TlNbOF4 (C2)

The starting structure is a guess, made by putting other elements into another crystal's structure, and relaxing or resizing it with learned potentials.

Method
Structure relaxed by PBEsol in our DFT code. Also run on that structure: the hybrid HSE06 (our DFT code). Relaxed separately: the machine-learned potential SevenNet-0.

Computing times, on virtual CPUs of a shared AMD EPYC server
Method | k-points | One run
PBEsol (our DFT code) | 7×7×5 | 42 s on 1 CPU
r2SCAN (our DFT code) | 7×7×5 | 44 s on 1 CPU
HISS (our DFT code) | 4×4×3 | 72 s on 1 CPU
HSE06 (our DFT code) | 4×4×3 | 65 s on 1 CPU
SevenNet-0 | n/a | under 1 s on 1 CPU
One run is the wall time to compute the 7-atom cell from scratch, at fixed geometry with those k-points, plus any analysis of its bands, orbitals and charges, which differs between methods. Semilocal runs correct the energies, forces and stresses of HISS (our DFT code) and HSE06 (our DFT code) for a coarse k-mesh, and a single run's time leaves them out.

The relaxed crystal lies within 0.1 Å of the higher symmetry Imm2. In a test of crystals so near a higher symmetry, about one in twenty had stopped over 1 meV per atom short of its minimum. Spin-orbit coupling is left out of the properties listed below, though the crystal holds Tl. The HSE06 k-mesh is coarse, which can put its gap about 0.05 eV off.

Structure
The crystal is monoclinic (C2). Its primitive cell in fractional coordinates:
a, b, c = 6.363, 6.363, 7.77 Å; α, β, γ = 127.71°, 127.71°, 36.41°
O 0.9867 0.0133 0.5
F 0.4864 0.5189 0.2535
F 0.4811 0.5136 0.7465
F 0.6804 0.7311 0.7092
F 0.2689 0.3196 0.2908
Nb 0.5391 0.4609 0.5
Tl 0.9856 0.0144 0

Nb has 4 F at 1.92 to 1.95 and 2 O at 1.78 to 2.20 Å; Tl has 6 F at 2.72 to 2.79 Å.

Properties
Property | Method and value
Band gap (eV) | PBEsol gives 3.90, HSE06 gives 4.96
Formation energy (eV/atom) | PBEsol gives −2.717, SevenNet-0 gives −2.662
Volume per atom (Å³) | PBEsol gives 20.41, SevenNet-0 gives 21.68
Harmonic-mean hole mass (m_e) | PBEsol gives 1.37
Highest TO phonon at Γ (cm⁻¹) | PBEsol gives 715, SevenNet-0 gives 701

In PBEsol the gap is indirect; the valence edge is mainly Tl s and F p; the conduction edge is mainly Nb d. Local-orbital vdW-DF-cx in the program SIESTA has no result, as its relaxation didn't settle in 14 steps.

Stability
At 0 K, PBEsol finds almost no stiffness against one strain.